Relaxed crystal structures

Mg4FeO5 (I4/m), relaxed in r2SCAN+U:
{"group": "I4/m", "cell": {"a": 6.737, "c": 4.187}, "sites": [["Fe", "2a", 0, 0, 0], ["Mg", "8h", 0.1968, 0.3959, 0], ["O", "2b", 0, 0, 0.5], ["O", "8h", 0.3078, 0.1054, 0]]}

Mg7Fe2O9 (C2/m), relaxed in r2SCAN+U:
{"group": "C2/m", "cell": {"a": 9.543, "b": 4.182, "c": 9.051, "beta": 108.48}, "sites": [["Fe", "4i", 0.1676, 0, 0.2242], ["Mg", "2b", 0, 0.5, 0], ["Mg", "4i", 0.8354, 0, 0.1095], ["Mg", "4i", 0.4957, 0, 0.3326], ["Mg", "4i", 0.8344, 0, 0.4487], ["O", "2a", 0, 0, 0], ["O", "4i", 0.6672, 0, 0.2231], ["O", "4i", 0.338, 0, 0.1075], ["O", "4i", -0.0068, 0, 0.3344], ["O", "4i", 0.3371, 0, 0.4522]]}

Mg7Fe2O9 (C2), relaxed in r2SCAN+U:
{"group": "C2", "cell": {"a": 5.184, "b": 2.989, "c": 22.132, "beta": 90.73}, "sites": [["Mg", "2a", 0, 0, 0], ["Mg", "4c", 0.0171, 0.999, 0.3285], ["Mg", "4c", 0.1608, 0.5, 0.8905], ["Mg", "4c", 0.1783, 0.5001, 0.2189], ["Fe", "4c", 0.1586, 0.4599, 0.5583], ["O", "2b", 0, 0.9123, 0.5], ["O", "4c", 0.0087, 0.0001, 0.1642], ["O", "4c", 0.1521, 0.5003, 0.7263], ["O", "4c", 0.1696, 0.5, 0.0547], ["O", "4c", 0.1883, 0.5032, 0.3819]]}
